Relaxed surfaces of Zr2CdIn (P4/mmm)

Miller indices refer to the conventional cell with roughly a = 4.5 Å, c = 4.4 Å. A slab's termination, or an adsorbate's site, needn't be the most stable one. Unless it was free, the lattice is the bulk crystal's, which may come from another functional.

A (111) slab (6 Cd, 6 In and 12 Zr atoms), relaxed in r2SCAN:
24
Lattice="6.2346 0 0 3.0455 5.4402 0 0 0 27.7722" pbc="T T F"
In 1.672 0.98 7.348
Cd 6.3 3.693 7.455
Zr 4.765 0.966 7.594
Zr 3.171 3.686 7.594
Cd 3.226 1.891 10.069
Zr 6.356 1.897 10.061
Zr 4.76 4.619 10.061
In 7.877 4.618 10.071
Cd 0.155 0.091 12.607
Zr 3.269 0.09 12.616
Zr 1.675 2.809 12.616
In 4.798 2.812 12.609
In 1.725 1.011 15.163
Zr 4.847 1.014 15.156
Zr 3.253 3.734 15.156
Cd 6.367 3.733 15.165
Cd 3.296 1.932 17.704
Zr 6.401 1.927 17.711
Zr 4.808 4.644 17.711
In 7.925 4.646 17.701
Zr 3.351 0.137 20.178
Zr 1.757 2.857 20.178
Cd 0.222 0.13 20.317
In 4.85 2.843 20.424

A (100) slab (4 Cd, 4 In and 8 Zr atoms), relaxed in r2SCAN with the first 8 atoms held:
16
Lattice="4.3574 0 0 0 4.4591 0 0 0 30.6068" pbc="T T F"
Zr 2.179 0 11.959
In 0 2.23 11.959
Cd 0 0 14.189
Zr 2.179 2.23 14.189
Zr 2.179 0 16.418
In 0 2.23 16.418
Cd 0 0 18.648
Zr 2.179 2.23 18.648
In 0 2.23 7.449
Zr 2.179 0 7.553
Cd 0 0 9.704
Zr 2.179 2.23 9.747
Zr 2.179 0 20.857
In 0 2.23 20.882
Zr 2.179 2.23 23.009
Cd 0 0 23.115

A (001) slab (4 Cd, 4 In and 8 Zr atoms), relaxed in r2SCAN with the first 8 atoms held:
16
Lattice="4.4591 0 0 0 4.4591 0 0 0 30.251" pbc="T T F"
Cd 0 0 11.857
In 2.23 2.23 11.857
Zr 2.23 0 14.036
Zr 0 2.23 14.036
Cd 0 0 16.215
In 2.23 2.23 16.215
Zr 2.23 0 18.394
Zr 0 2.23 18.394
Cd 0 0 7.562
In 2.23 2.23 7.588
Zr 2.23 0 9.647
Zr 0 2.23 9.647
Cd 0 0 20.568
In 2.23 2.23 20.583
Zr 2.23 0 22.707
Zr 0 2.23 22.707

A (211) slab (7 Cd, 7 In and 14 Zr atoms), relaxed in r2SCAN with the first 12 atoms held:
28
Lattice="6.2346 0 0 0.1437 7.6638 0 0 0 26.7864" pbc="T T F"
In 1.738 5.039 11.127
Zr 4.856 5.039 11.127
Cd 0.144 2.475 12.033
Zr 3.261 2.475 12.033
Zr 1.81 7.574 12.94
In 4.928 7.574 12.94
Zr 0.216 5.009 13.847
Cd 3.333 5.009 13.847
In 1.738 2.445 14.753
Zr 4.856 2.445 14.753
Cd 0.287 7.544 15.66
Zr 3.405 7.544 15.66
In 1.806 7.569 7.513
Zr 4.876 7.615 7.75
Cd 0.169 5.074 8.387
Zr 3.265 5.093 8.47
In 4.801 2.547 9.181
Zr 1.692 2.494 9.272
Zr 0.224 7.647 10.261
Cd 3.323 7.601 10.275
Zr 1.797 4.966 16.516
In 4.925 4.991 16.493
Zr 0.19 2.385 17.476
Cd 3.321 2.4 17.61
Zr 5.058 7.493 18.331
In 1.91 7.615 18.496
Zr 3.388 5.068 19.012
Cd 0.271 4.984 19.238

A (211) slab (14 Cd, 14 In and 28 Zr atoms), relaxed in r2SCAN:
56
Lattice="6.2346 0 0 0.2875 15.3276 0 0 0 27.6931" pbc="T T F"
In 1.923 15.173 7.533
Zr 4.978 15.228 7.797
Cd 0.131 5.004 8.442
Cd 0.342 12.714 8.408
Zr 3.462 12.733 8.487
Zr 3.235 4.996 8.668
In 5.073 10.156 9.164
Zr 1.599 2.447 9.311
In 4.704 2.476 9.259
Zr 1.917 10.222 9.343
Cd 3.375 7.642 10.038
Zr 0.26 7.596 10.149
Zr 0.377 15.302 10.306
Cd 3.459 15.254 10.335
In 1.712 4.997 11.178
Zr 4.838 5.04 11.16
In 1.922 12.71 11.151
Zr 5.039 12.721 11.157
Cd 0.34 10.134 11.971
Zr 3.466 10.16 11.993
Cd 0.098 2.475 12.078
Zr 3.201 2.458 12.103
Zr 1.876 7.556 12.87
In 4.986 7.596 12.87
Zr 1.911 15.237 13.017
In 5.037 15.244 13.005
Zr 0.216 5.009 13.847
Cd 3.333 5.009 13.847
Zr 0.359 12.673 13.847
Cd 3.477 12.673 13.847
In 1.916 10.103 14.688
Zr 5.042 10.11 14.676
In 1.679 2.423 14.823
Zr 4.79 2.463 14.823
Cd 0.333 7.544 15.615
Zr 3.465 7.561 15.59
Cd 0.378 15.212 15.722
Zr 3.487 15.187 15.7
Zr 1.827 4.979 16.533
In 4.954 5.022 16.515
Zr 1.915 12.626 16.536
In 5.031 12.637 16.542
Zr 0.342 10.044 17.388
Cd 3.495 10.092 17.358
Zr 0.172 2.423 17.544
Cd 3.29 2.377 17.655
In 1.962 7.543 18.434
Zr 5.067 7.572 18.382
Zr 5.036 15.125 18.35
In 1.881 15.191 18.529
Zr 3.431 5.023 19.026
Zr 3.491 12.613 19.206
Cd 0.301 5.015 19.251
Cd 0.377 12.632 19.286
Zr 1.975 10.119 19.896
In 5.03 10.174 20.16

A (212) slab (16 Cd, 16 In and 32 Zr atoms), relaxed in r2SCAN:
64
Lattice="6.2346 0 0 -0.1437 18.894 0 0 0 26.7681" pbc="T T F"
In 1.752 1.47 7.515
Zr 4.965 1.416 7.764
Cd 0.027 8.346 8.25
Cd 3.113 17.838 8.266
Zr 3.237 8.3 8.435
Zr -0.009 17.819 8.352
In 1.666 5.771 8.824
In 4.585 15.239 8.818
Zr 4.754 5.778 9.007
Zr 1.447 15.337 9.081
Cd 3.231 3.18 9.566
Cd -0.044 12.678 9.6
Zr 0.123 3.195 9.749
Zr 3.066 12.742 9.755
In 1.613 10.067 10.242
Zr 4.71 10.022 10.429
Zr 1.688 0.569 10.504
In 4.837 0.531 10.565
Zr 0.107 7.403 11.138
Cd 3.227 7.349 11.213
Zr 3.13 16.843 11.256
Cd 0.002 16.862 11.277
Zr 1.702 4.761 11.877
In 4.82 4.783 11.927
Zr 4.724 14.246 11.922
In 1.6 14.262 11.957
Zr 0.095 11.594 12.545
Zr 3.283 2.171 12.638
Cd 3.196 11.622 12.61
Cd 0.161 2.166 12.696
Zr 1.674 8.981 13.286
In 4.788 8.976 13.334
In 1.59 18.434 13.435
Zr 4.705 18.429 13.482
Cd 0.127 6.35 14.073
Zr 3.239 6.345 14.131
Zr 0.049 15.816 14.224
Cd 3.182 15.788 14.158
In 1.702 3.733 14.841
In 4.778 13.148 14.811
Zr 1.654 13.164 14.847
Zr 4.82 3.755 14.891
Cd 0.141 10.548 15.491
Zr 3.249 10.567 15.512
Zr 0.181 1.113 15.63
Cd 3.295 1.167 15.555
In 1.685 7.985 16.203
Zr 4.834 7.947 16.264
Zr 1.668 17.388 16.339
In 4.765 17.343 16.526
Zr 0.164 5.321 17.019
Zr 3.312 14.668 17.013
Cd 3.291 5.336 17.202
Cd 0.188 14.732 17.168
Zr 4.931 12.073 17.687
Zr 1.768 2.738 17.761
In 4.857 2.745 17.944
In 1.794 12.171 17.95
Zr 3.285 0.216 18.333
Zr 0.153 9.591 18.416
Cd 0.26 0.17 18.518
Cd 3.265 9.572 18.503
Zr 1.557 7.1 19.004
In 4.77 7.046 19.253

A (311) slab (8 Cd, 8 In and 16 Zr atoms), relaxed in r2SCAN:
32
Lattice="6.2346 0 0 -2.9017 10.3584 0 0 0 24.3911" pbc="T T F"
Cd 3.243 2.81 7.534
In 1.88 7.968 7.533
Zr -1.293 8.024 7.719
Zr 0.126 2.838 7.754
In 1.557 0.443 8.737
Cd 0.188 5.654 8.731
Zr 4.675 0.44 8.801
Zr 3.281 5.616 8.836
In 4.792 3.245 10.246
Zr 1.681 3.275 10.237
Cd 3.336 8.437 10.229
Zr 0.245 8.498 10.227
Zr 0.067 0.869 11.519
Cd 3.193 0.917 11.504
Zr -1.329 6.056 11.489
In 1.778 6.099 11.5
Cd 0.14 3.682 12.887
Zr 3.266 3.731 12.872
In -1.347 8.859 12.891
Zr 1.76 8.902 12.902
In 4.776 1.355 14.146
Zr 1.652 1.325 14.154
Zr 0.186 6.461 14.164
Cd 3.33 6.521 14.162
Zr 4.893 4.16 15.59
Zr 3.385 9.342 15.555
In 1.775 4.157 15.654
Cd 0.243 9.304 15.66
Zr 3.207 1.762 16.638
Zr 1.725 6.934 16.672
Cd 0.09 1.79 16.857
In -1.449 6.99 16.859

A (113) slab (8 Cd, 8 In and 16 Zr atoms), relaxed in r2SCAN with the first 12 atoms held:
32
Lattice="6.3061 0 0 3.153 10.4145 0 0 0 25.5539" pbc="T T F"
In 3.153 1.823 11.458
Cd 6.306 1.823 11.458
Zr 4.73 7.03 11.458
Zr 7.883 7.03 11.458
Zr 1.577 4.167 12.777
Zr 4.73 4.167 12.777
In 3.153 9.374 12.777
Cd 6.306 9.374 12.777
Zr 1.577 1.303 14.096
Zr 4.73 1.303 14.096
Cd 3.153 6.51 14.096
In 6.306 6.51 14.096
Cd 6.306 0.102 7.581
In 3.153 0.212 7.574
Zr 1.566 2.38 8.907
Zr 4.74 2.38 8.907
In 3.153 7.64 8.918
Cd 6.306 7.649 8.865
In 6.306 4.737 10.005
Cd 3.153 4.767 10.069
Zr 4.736 9.898 10.134
Zr 7.876 9.898 10.134
In 3.153 3.686 15.346
Cd 6.306 3.67 15.325
Zr 4.723 8.835 15.438
Zr 7.889 8.835 15.438
Zr 4.736 5.981 16.677
Zr 7.876 5.981 16.677
Cd 3.153 0.781 16.777
In 6.306 0.77 16.867
Zr 1.553 3.223 17.824
Zr 4.754 3.223 17.824

A (212) slab (8 Cd, 8 In and 16 Zr atoms), relaxed in r2SCAN with the first 12 atoms held:
32
Lattice="6.2346 0 0 3.0455 9.447 0 0 0 26.0326" pbc="T T F"
Cd 3.189 7.391 11.178
Zr 6.307 7.391 11.178
Zr 1.666 4.772 11.913
In 4.784 4.772 11.913
Zr 3.261 2.153 12.649
Cd 6.378 2.153 12.649
In 4.784 8.981 13.384
Zr 7.901 8.981 13.384
Zr 3.261 6.363 14.12
Cd 6.378 6.363 14.12
In 1.738 3.744 14.855
Zr 4.856 3.744 14.855
In 1.752 1.505 7.496
Zr 4.961 1.476 7.737
Cd 6.299 8.417 8.214
Zr 3.169 8.398 8.286
In 7.805 5.816 8.809
Zr 4.664 5.873 9.015
Cd 3.234 3.21 9.566
Zr 6.361 3.22 9.732
In 4.821 0.547 10.508
Zr 1.674 0.574 10.465
Cd 3.323 1.151 15.515
Zr 6.443 1.109 15.579
Zr 4.86 7.945 16.285
In 7.964 7.907 16.448
Zr 6.492 5.255 17.026
Cd 3.383 5.326 17.116
Zr 1.813 2.712 17.744
In 4.902 2.761 17.935
Zr 3.303 0.218 18.287
Cd 0.28 0.155 18.481

A (221) slab (16 Cd, 16 In and 32 Zr atoms), relaxed in r2SCAN:
64
Lattice="6.3061 0 0 0 18.5355 0 0 0 26.8598" pbc="T T F"
In 3.153 18.373 7.564
Cd 0 18.529 7.552
Zr 1.581 6.53 8.405
Zr 4.725 6.53 8.405
Zr 1.574 15.963 8.44
Zr 4.732 15.963 8.44
Cd 0 3.952 8.894
In 3.153 3.961 8.861
In 0 13.288 8.888
Cd 3.153 13.333 8.988
Zr 1.602 1.437 9.718
Zr 4.704 1.437 9.718
Zr 1.559 10.802 9.786
Zr 4.747 10.802 9.786
Cd 0 8.224 10.324
In 3.153 8.22 10.346
In 0 17.442 10.602
Cd 3.153 17.434 10.603
Zr 1.577 5.569 11.169
Zr 4.73 5.569 11.169
Zr 1.574 14.857 11.294
Zr 4.732 14.857 11.294
In 0 2.977 11.897
Cd 3.153 2.984 11.906
Cd 0 12.285 11.97
In 3.153 12.278 11.965
Zr 1.575 9.686 12.657
Zr 4.731 9.686 12.657
Zr 1.577 0.446 12.784
Zr 4.73 0.446 12.784
In 0 7.118 13.369
Cd 3.153 7.115 13.365
Cd 0 16.397 13.495
In 3.153 16.395 13.491
Zr 1.576 4.53 14.076
Zr 4.73 4.53 14.076
Zr 1.578 13.827 14.203
Zr 4.729 13.827 14.203
In 0 11.234 14.895
Cd 3.153 11.227 14.89
Cd 0 1.993 14.954
In 3.153 2 14.963
Zr 1.579 8.655 15.566
Zr 4.727 8.655 15.566
Zr 1.576 17.943 15.691
Zr 4.73 17.943 15.691
Cd 0 6.078 16.256
In 3.153 6.07 16.258
In 0 15.293 16.514
Cd 3.153 15.288 16.536
Zr 1.551 3.54 17.141
Zr 4.755 3.54 17.141
Zr 1.594 12.71 17.074
Zr 4.712 12.71 17.074
Cd 0 10.18 17.872
In 0 1.016 17.999
Cd 3.153 1.024 17.966
In 3.153 10.224 17.972
Zr 1.579 7.549 18.42
Zr 4.727 7.549 18.42
Zr 1.572 16.983 18.455
Zr 4.734 16.983 18.455
Cd 3.153 4.983 19.308
In 0 5.14 19.296

A (101) slab (10 Cd, 10 In and 20 Zr atoms), relaxed in r2SCAN:
40
Lattice="6.2346 0 0 0 8.9182 0 0 0 30.5825" pbc="T T F"
Cd 3.111 0 7.61
Zr 6.149 0 7.834
In 1.553 2.276 8.947
In 1.553 6.642 8.947
Zr 4.672 2.211 9.117
Zr 4.672 6.707 9.117
Cd 0.048 4.459 10.468
Zr 3.162 4.459 10.594
Cd 0.003 0 10.737
Zr 3.126 0 10.69
Zr 1.538 2.242 12.164
In 4.647 2.228 12.186
Zr 1.538 6.676 12.164
In 4.647 6.69 12.186
Cd 3.063 4.459 13.705
Zr 6.184 4.459 13.682
Cd 3.04 0 13.767
Zr 6.167 0 13.783
In 1.451 2.23 15.291
Zr 4.568 2.23 15.291
In 1.451 6.689 15.291
Zr 4.568 6.689 15.291
Zr 2.969 4.459 16.799
Cd 6.096 4.459 16.815
Zr 2.952 0 16.9
Cd 6.073 0 16.878
Zr 1.364 2.217 18.418
In 4.49 2.231 18.397
Zr 1.364 6.701 18.418
In 4.49 6.687 18.397
Cd 2.899 4.459 19.846
Zr 6.01 4.459 19.893
Zr 5.974 0 19.988
Cd 2.854 0 20.114
Zr 4.465 2.248 21.465
Zr 4.465 6.67 21.465
In 1.349 2.183 21.636
In 1.349 6.735 21.636
Zr 2.987 4.459 22.749
Cd 6.026 4.459 22.973
